Relaxed structures from a DFT study of rutile TiO2 with 1 Mg for Ti and 1 O vacancy in 8 formula units; lowest arrangement found, (001) film at -2% biaxial strain

They can include metastable forms, forms that only their symmetry keeps from distorting, and reference structures, such as a clean host or a free molecule. Many lattices were held, and may come from another functional. Learned potentials proposed many of the starting structures, and made any amorphous part.

A crystal, started in the rutile structure (MgTi7O15), relaxed in PBEsol while clamped as a (001) film:
{"group": "Cm", "cell": {"a": 13.686, "b": 6.299, "c": 6.479, "beta": 118.16}, "sites": [["Mg", "2a", 0.3611, 0.5, 0.3719], ["O", "2a", 0.003, 0, 0.6692], ["O", "2a", 0.2362, 0.5, 0.0344], ["O", "2a", 0.2363, 0.5, 0.446], ["O", "2a", 0.2529, 0, 0.5637], ["O", "2a", 0.2553, 0, 0.9609], ["O", "2a", 0.4973, 0, 0.1948], ["O", "2a", 0.4982, 0, 0.7995], ["O", "4b", 0.1168, 0.1917, 0.1236], ["O", "4b", 0.1202, 0.2969, 0.6151], ["O", "4b", 0.3724, 0.1925, 0.3702], ["O", "4b", 0.3768, 0.3084, 0.881], ["Ti", "2a", 0.0001, 0, 0.9394], ["Ti", "2a", 0.1304, 0.5, 0.1391], ["Ti", "2a", 0.147, 0, 0.6726], ["Ti", "2a", 0.2474, 0.5, 0.7554], ["Ti", "2a", 0.2542, 0, 0.2717], ["Ti", "2a", 0.3888, 0, 0.8848], ["Ti", "2a", 0.4942, 0, 0.491]]}

A crystal, started in the rutile structure (MgTi7O15), relaxed in r2SCAN+rVV10 while clamped as a (001) film:
{"group": "Cm", "cell": {"a": 13.706, "b": 6.291, "c": 6.455, "beta": 118.04}, "sites": [["Mg", "2a", 0.3614, 0.5, 0.3707], ["O", "2a", 0.0024, 0, 0.6689], ["O", "2a", 0.2367, 0.5, 0.0353], ["O", "2a", 0.2381, 0.5, 0.4468], ["O", "2a", 0.2535, 0, 0.5639], ["O", "2a", 0.2543, 0, 0.9593], ["O", "2a", 0.4978, 0, 0.1955], ["O", "2a", 0.4984, 0, 0.8002], ["O", "4b", 0.117, 0.1915, 0.1248], ["O", "4b", 0.1204, 0.2968, 0.6143], ["O", "4b", 0.3725, 0.193, 0.3696], ["O", "4b", 0.3771, 0.3082, 0.8827], ["Ti", "2a", 0.1306, 0.5, 0.14], ["Ti", "2a", 0.146, 0, 0.6703], ["Ti", "2a", 0.2467, 0.5, 0.7542], ["Ti", "2a", 0.2538, 0, 0.2709], ["Ti", "2a", 0.3884, 0, 0.8852], ["Ti", "2a", 0.4932, 0, 0.4904], ["Ti", "2a", 0.4996, 0.5, 0.9402]]}

A crystal, started in the rutile structure (MgTi7O15), relaxed in LDA while clamped as a (001) film:
{"group": "Cm", "cell": {"a": 13.579, "b": 6.243, "c": 6.41, "beta": 118.09}, "sites": [["Mg", "2a", 0.3611, 0.5, 0.3702], ["O", "2a", 0.0025, 0, 0.668], ["O", "2a", 0.2363, 0.5, 0.0344], ["O", "2a", 0.2372, 0.5, 0.4468], ["O", "2a", 0.2533, 0, 0.5644], ["O", "2a", 0.2558, 0, 0.9617], ["O", "2a", 0.4977, 0, 0.1957], ["O", "2a", 0.4989, 0, 0.8004], ["O", "4b", 0.1169, 0.1916, 0.1243], ["O", "4b", 0.1203, 0.2968, 0.6149], ["O", "4b", 0.3724, 0.193, 0.3702], ["O", "4b", 0.377, 0.3081, 0.882], ["Ti", "2a", 0.1301, 0.5, 0.1381], ["Ti", "2a", 0.1465, 0, 0.6719], ["Ti", "2a", 0.2471, 0.5, 0.7537], ["Ti", "2a", 0.2536, 0, 0.2704], ["Ti", "2a", 0.3883, 0, 0.8849], ["Ti", "2a", 0.4937, 0, 0.4911], ["Ti", "2a", 0.4996, 0.5, 0.9396]]}
